Relaxed surfaces of ScCoSi (Pnma)

Miller indices refer to the conventional cell with roughly a = 6.4 Å, b = 4.0 Å, c = 6.9 Å. A slab's termination, or an adsorbate's site, needn't be the most stable one. Unless it was free, the lattice is the bulk crystal's, which may come from another functional.

A (101) slab with O added as an adsorbate (Co16OSc16Si16), relaxed in RPBE with the first 24 atoms held:
49
Lattice="8.0243 0 0 0 9.4743 0 0 0 22.6094" pbc="T T F"
Si 3.009 1.965 6.261
Si 7.021 1.965 6.261
Sc 1.003 4.042 6.332
Sc 5.015 4.042 6.332
Sc 3.009 8.607 6.281
Sc 7.021 8.607 6.281
Co 1.003 6.846 6.952
Co 5.015 6.846 6.952
Si 3.009 5.805 7.141
Si 7.021 5.805 7.141
Co 1.003 1.526 7.254
Co 5.015 1.526 7.254
Co 3.009 3.492 8.03
Co 7.021 3.492 8.03
Si 1.003 8.75 8.153
Si 5.015 8.75 8.153
Co 3.009 7.638 8.759
Co 7.021 7.638 8.759
Sc 3.009 0.953 9.136
Sc 7.021 0.953 9.136
Si 1.003 2.881 9.146
Si 5.015 2.881 9.146
Sc 1.003 5.737 9.185
Sc 5.015 5.737 9.185
Sc 7.021 3.736 10.935
Sc 3.009 3.757 10.911
Si 3.009 6.615 10.946
Si 7.021 6.593 10.953
Sc 0.983 8.542 10.989
Sc 5.036 8.542 10.989
Co 1.009 1.841 11.375
Co 5.009 1.841 11.375
Si 3.009 0.768 11.843
Co 1.006 5.978 12.044
Co 5.012 5.978 12.044
Si 7.021 0.73 12.076
Co 3.009 7.968 12.834
Si 1.007 3.681 12.928
Si 5.011 3.681 12.928
Co 7.021 7.938 12.852
Co 3.009 2.635 13.207
Co 7.021 2.682 13.162
Sc 3.009 5.443 13.751
Sc 7.021 5.424 13.791
Si 1.002 7.467 13.832
Si 5.016 7.467 13.832
Sc 1.295 0.794 14.014
Sc 4.723 0.794 14.014
O 3.009 1.37 14.831

A (101) slab with O added as an adsorbate (Co16OSc16Si16), relaxed in RPBE with the first 24 atoms held:
49
Lattice="8.0243 0 0 0 9.4743 0 0 0 22.6094" pbc="T T F"
Si 3.009 1.965 6.261
Si 7.021 1.965 6.261
Sc 1.003 4.042 6.332
Sc 5.015 4.042 6.332
Sc 3.009 8.607 6.281
Sc 7.021 8.607 6.281
Co 1.003 6.846 6.952
Co 5.015 6.846 6.952
Si 3.009 5.805 7.141
Si 7.021 5.805 7.141
Co 1.003 1.526 7.254
Co 5.015 1.526 7.254
Co 3.009 3.492 8.03
Co 7.021 3.492 8.03
Si 1.003 8.75 8.153
Si 5.015 8.75 8.153
Co 3.009 7.638 8.759
Co 7.021 7.638 8.759
Sc 3.009 0.953 9.136
Sc 7.021 0.953 9.136
Si 1.003 2.881 9.146
Si 5.015 2.881 9.146
Sc 1.003 5.737 9.185
Sc 5.015 5.737 9.185
Sc 2.977 3.753 10.943
Sc 7.053 3.753 10.943
Si 2.992 6.587 10.977
Si 7.038 6.587 10.977
Sc 1.003 8.512 10.972
Sc 5.015 8.499 10.964
Co 5.015 1.806 11.342
Co 1.003 1.822 11.36
Si 3.007 0.701 11.955
Si 7.024 0.701 11.955
Co 5.015 5.966 11.957
Co 1.003 5.928 12.07
Si 5.015 3.619 12.874
Co 3.018 7.913 12.892
Co 7.013 7.913 12.892
Si 1.003 3.696 13.068
Co 3.006 2.614 13.159
Co 7.024 2.614 13.159
Sc 1.003 0.834 13.819
Sc 5.015 0.865 13.82
Si 1.003 7.43 13.804
Si 5.015 7.485 13.876
Sc 3.23 5.419 13.998
Sc 6.8 5.419 13.998
O 5.015 6.117 14.993
